Relaxed surfaces of Ni4SiP (Pmn21)

Miller indices refer to the conventional cell with roughly a = 3.4 Å, b = 5.7 Å, c = 6.7 Å. A slab's termination, or an adsorbate's site, needn't be the most stable one. Unless it was free, the lattice is the bulk crystal's, which may come from another functional.

A (120) slab (32 Ni, 8 P and 8 Si atoms), relaxed in RPBE:
48
Lattice="6.8111 0 0 0 9.142 0 0 0 21.9454" pbc="T T F"
P 2.531 0.873 7.125
Si 0.913 5.539 7.075
Ni 1.283 3.02 7.43
Ni 2.201 7.661 7.409
Ni 0.412 0.551 7.466
Ni 2.991 5.003 7.587
Ni 6.409 7.292 7.594
Ni 3.858 2.573 7.744
P 6.01 2.338 7.984
Si 4.289 6.797 8.036
Ni 4.401 0.033 8.124
Ni 5.782 4.724 8.099
Si 0.833 8.262 9.213
P 2.574 3.607 9.254
Ni 2.236 1.203 9.562
Ni 1.121 5.848 9.553
Ni 6.315 0.938 9.786
Ni 0.421 3.303 9.762
Ni 2.976 7.733 9.84
Ni 3.859 5.354 9.915
Ni 5.67 7.453 10.278
Ni 4.44 2.804 10.381
P 5.973 5.053 10.422
Si 4.234 0.413 10.457
Si 0.828 1.832 11.488
P 2.567 6.333 11.524
Ni 1.034 8.583 11.564
Ni 2.265 3.934 11.667
Ni 0.454 6.033 12.031
Ni 6.382 3.654 12.105
Ni 2.91 1.307 12.16
Ni 3.827 8.084 12.184
Ni 5.642 1.041 12.384
Ni 4.526 5.538 12.392
Si 4.239 3.125 12.733
P 5.979 7.78 12.691
Ni 0.995 2.212 13.822
Ni 2.377 6.663 13.847
Si 0.883 4.59 13.91
P 2.605 9.049 13.961
Ni 0.452 8.813 14.201
Ni 3.003 4.095 14.351
Ni 6.397 6.383 14.358
Ni 3.817 1.693 14.48
Ni 5.607 3.725 14.536
Ni 4.688 8.366 14.515
P 5.937 1.372 14.821
Si 4.318 5.847 14.871

A (120) slab with H added as an adsorbate (1 H, 32 Ni, 8 P and 8 Si atoms), relaxed in RPBE with the first 25 atoms held:
49
Lattice="6.8111 0 0 0 9.142 0 0 0 21.9454" pbc="T T F"
Si 0.913 5.539 5.825
P 2.531 0.873 5.875
Ni 0.412 0.551 6.216
Ni 1.283 3.02 6.18
Ni 2.201 7.661 6.159
Ni 2.991 5.003 6.337
Ni 6.409 7.292 6.344
Ni 3.858 2.573 6.494
P 6.01 2.338 6.734
Ni 5.782 4.724 6.849
Si 4.289 6.797 6.786
Ni 4.401 0.033 6.874
P 2.574 3.607 8.004
Si 0.833 8.262 7.963
Ni 2.236 1.203 8.312
Ni 1.121 5.848 8.303
Ni 6.315 0.938 8.536
Ni 0.421 3.303 8.512
Ni 2.976 7.733 8.59
Ni 3.859 5.354 8.665
Ni 5.67 7.453 9.028
Ni 4.44 2.804 9.131
Si 4.234 0.413 9.207
P 5.973 5.053 9.172
Si 0.828 1.832 10.238
P 2.553 6.325 10.261
Ni 1.029 8.591 10.305
Ni 2.265 3.933 10.388
Ni 0.43 6.045 10.773
Ni 2.904 1.295 10.906
Ni 6.388 3.649 10.862
Ni 3.813 8.069 10.93
Ni 5.629 1.077 11.143
Ni 4.481 5.495 11.171
P 5.968 7.802 11.417
Si 4.223 3.124 11.481
Ni 2.366 6.639 12.593
Ni 1.031 2.251 12.664
Si 0.843 4.635 12.656
P 2.587 9.023 12.697
Ni 0.436 8.836 12.924
Ni 2.953 4.098 13.131
Ni 6.364 6.429 13.107
Ni 4.689 8.435 13.241
Ni 3.758 1.709 13.273
Ni 5.581 3.752 13.275
P 5.914 1.385 13.572
Si 4.301 5.851 13.635
H 2.435 2.673 13.809

A (120) slab with H added as an adsorbate (1 H, 32 Ni, 8 P and 8 Si atoms), relaxed in RPBE with the first 25 atoms held:
49
Lattice="6.8111 0 0 0 9.142 0 0 0 21.9454" pbc="T T F"
Si 0.913 5.539 5.825
P 2.531 0.873 5.875
Ni 0.412 0.551 6.216
Ni 1.283 3.02 6.18
Ni 2.201 7.661 6.159
Ni 2.991 5.003 6.337
Ni 6.409 7.292 6.344
Ni 3.858 2.573 6.494
P 6.01 2.338 6.734
Ni 5.782 4.724 6.849
Si 4.289 6.797 6.786
Ni 4.401 0.033 6.874
P 2.574 3.607 8.004
Si 0.833 8.262 7.963
Ni 2.236 1.203 8.312
Ni 1.121 5.848 8.303
Ni 6.315 0.938 8.536
Ni 0.421 3.303 8.512
Ni 2.976 7.733 8.59
Ni 3.859 5.354 8.665
Ni 5.67 7.453 9.028
Ni 4.44 2.804 9.131
Si 4.234 0.413 9.207
P 5.973 5.053 9.172
Si 0.828 1.832 10.238
P 2.562 6.338 10.267
Ni 1.026 8.588 10.302
Ni 2.259 3.941 10.433
Ni 0.451 6.027 10.785
Ni 2.917 1.318 10.922
Ni 6.384 3.654 10.868
Ni 3.823 8.089 10.941
Ni 5.642 1.047 11.151
Ni 4.511 5.537 11.16
Si 4.237 3.14 11.447
P 5.976 7.766 11.427
Ni 0.993 2.195 12.586
Ni 2.355 6.659 12.592
Si 0.878 4.577 12.677
P 2.633 9.08 12.717
Ni 0.501 8.758 12.934
Ni 3.038 4.143 13.121
Ni 6.408 6.38 13.122
Ni 3.867 1.737 13.276
Ni 5.573 3.705 13.322
Ni 4.718 8.425 13.262
P 5.993 1.285 13.568
Si 4.31 5.957 13.611
H 3.971 3.222 14.146

A (120) slab with H added as an adsorbate (1 H, 32 Ni, 8 P and 8 Si atoms), relaxed in RPBE with the first 25 atoms held:
49
Lattice="6.8111 0 0 0 9.142 0 0 0 21.9454" pbc="T T F"
Si 0.913 5.539 5.825
P 2.531 0.873 5.875
Ni 0.412 0.551 6.216
Ni 1.283 3.02 6.18
Ni 2.201 7.661 6.159
Ni 2.991 5.003 6.337
Ni 6.409 7.292 6.344
Ni 3.858 2.573 6.494
P 6.01 2.338 6.734
Ni 5.782 4.724 6.849
Si 4.289 6.797 6.786
Ni 4.401 0.033 6.874
P 2.574 3.607 8.004
Si 0.833 8.262 7.963
Ni 2.236 1.203 8.312
Ni 1.121 5.848 8.303
Ni 6.315 0.938 8.536
Ni 0.421 3.303 8.512
Ni 2.976 7.733 8.59
Ni 3.859 5.354 8.665
Ni 5.67 7.453 9.028
Ni 4.44 2.804 9.131
Si 4.234 0.413 9.207
P 5.973 5.053 9.172
Si 0.828 1.832 10.238
P 2.573 6.331 10.281
Ni 1.042 8.583 10.315
Ni 2.263 3.935 10.393
Ni 6.387 3.661 10.85
Ni 0.457 6.038 10.765
Ni 2.907 1.314 10.913
Ni 3.813 8.091 10.932
Ni 5.634 1.052 11.127
Ni 4.535 5.542 11.159
P 5.977 7.783 11.423
Si 4.243 3.136 11.468
Ni 0.983 2.233 12.563
Ni 2.372 6.661 12.601
Si 0.859 4.62 12.675
P 2.599 9.048 12.72
Ni 0.446 8.81 12.946
Ni 2.998 4.123 13.05
Ni 6.295 6.371 13.075
Ni 3.794 1.721 13.227
Ni 4.708 8.428 13.225
Ni 5.582 3.741 13.29
P 5.923 1.384 13.55
Si 4.256 5.84 13.908
H 4.007 6.045 15.392
